Relaxed structures: Cmcm YSi(010) on P41212 TeO2(101)

8 cells of YSi(010) on 3 of TeO2(101), with [102] along [10-1]; the film is strained by +2.6% and −4.5% in the plane and +0.7% along its normal. The learned potential PET-MAD placed the film on the substrate, for up to three pairs of terminations. DFT then relaxed up to 6 Å on each side of the interface, with the rest of the substrate held and the rest of the film rigid, and the same atoms of each slab alone.

The strained slab of Cmcm YSi(010) alone (48 Si and 48 Y atoms), relaxed in r2SCAN+rVV10:
96
Lattice="0 8.9761 0 -14.3277 0 0 0 0 26.88" pbc="T T F"
Y -1.027 0.104 6.712
Y -9.981 1.226 6.712
Y -4.609 2.348 6.712
Y -13.563 3.47 6.712
Y -8.19 4.592 6.712
Y -2.817 5.714 6.712
Y -11.772 6.836 6.712
Y -6.4 7.959 6.712
Si -12.668 0.665 7.351
Si -7.295 1.787 7.351
Si -1.922 2.909 7.351
Si -10.877 4.031 7.351
Si -5.504 5.153 7.35
Si -0.131 6.275 7.351
Si -9.086 7.397 7.351
Si -3.713 8.519 7.351
Si -8.19 0.104 8.935
Si -2.817 1.226 8.935
Si -11.772 2.348 8.935
Si -6.399 3.47 8.935
Si -1.026 4.592 8.935
Si -9.981 5.714 8.935
Si -4.608 6.836 8.935
Si -13.563 7.958 8.935
Y -5.504 0.665 9.649
Y -0.131 1.787 9.649
Y -9.086 2.909 9.649
Y -3.713 4.031 9.649
Y -12.668 5.153 9.648
Y -7.294 6.275 9.649
Y -1.922 7.397 9.649
Y -10.877 8.519 9.649
Y -8.189 0.104 11.941
Y -2.817 1.226 11.941
Y -11.771 2.348 11.941
Y -6.399 3.47 11.941
Y -1.026 4.591 11.941
Y -9.98 5.714 11.941
Y -4.607 6.836 11.941
Y -13.562 7.958 11.941
Si -5.504 0.663 12.65
Si -0.131 1.786 12.65
Si -9.086 2.908 12.65
Si -3.713 4.029 12.65
Si -12.667 5.152 12.65
Si -7.295 6.274 12.65
Si -1.922 7.396 12.65
Si -10.877 8.518 12.65
Si -1.027 0.104 14.232
Si -9.982 1.226 14.232
Si -4.609 2.348 14.232
Si -13.563 3.47 14.232
Si -8.191 4.592 14.232
Si -2.818 5.714 14.232
Si -11.772 6.836 14.232
Si -6.4 7.958 14.232
Y -12.667 0.666 14.943
Y -7.294 1.788 14.943
Y -1.921 2.91 14.943
Y -10.876 4.032 14.943
Y -5.503 5.154 14.943
Y -0.131 6.276 14.943
Y -9.085 7.398 14.943
Y -3.712 8.52 14.943
Y -1.025 0.104 17.221
Y -9.98 1.226 17.221
Y -4.607 2.348 17.221
Y -13.562 3.47 17.221
Y -8.189 4.592 17.221
Y -2.816 5.714 17.221
Y -11.771 6.836 17.221
Y -6.398 7.958 17.221
Si -12.664 0.668 17.954
Si -7.291 1.79 17.954
Si -1.918 2.912 17.954
Si -10.873 4.034 17.954
Si -5.5 5.156 17.954
Si -0.127 6.279 17.954
Si -9.082 7.401 17.954
Si -3.709 8.523 17.954
Si -8.19 0.11 19.512
Si -2.817 1.232 19.512
Si -11.772 2.354 19.512
Si -6.399 3.476 19.512
Si -1.026 4.598 19.512
Si -9.981 5.72 19.512
Si -4.608 6.842 19.512
Si -13.563 7.964 19.512
Y -5.503 0.671 20.161
Y -0.13 1.793 20.161
Y -9.085 2.915 20.161
Y -3.712 4.037 20.161
Y -12.667 5.159 20.161
Y -7.294 6.281 20.161
Y -1.921 7.403 20.161
Y -10.876 8.525 20.161
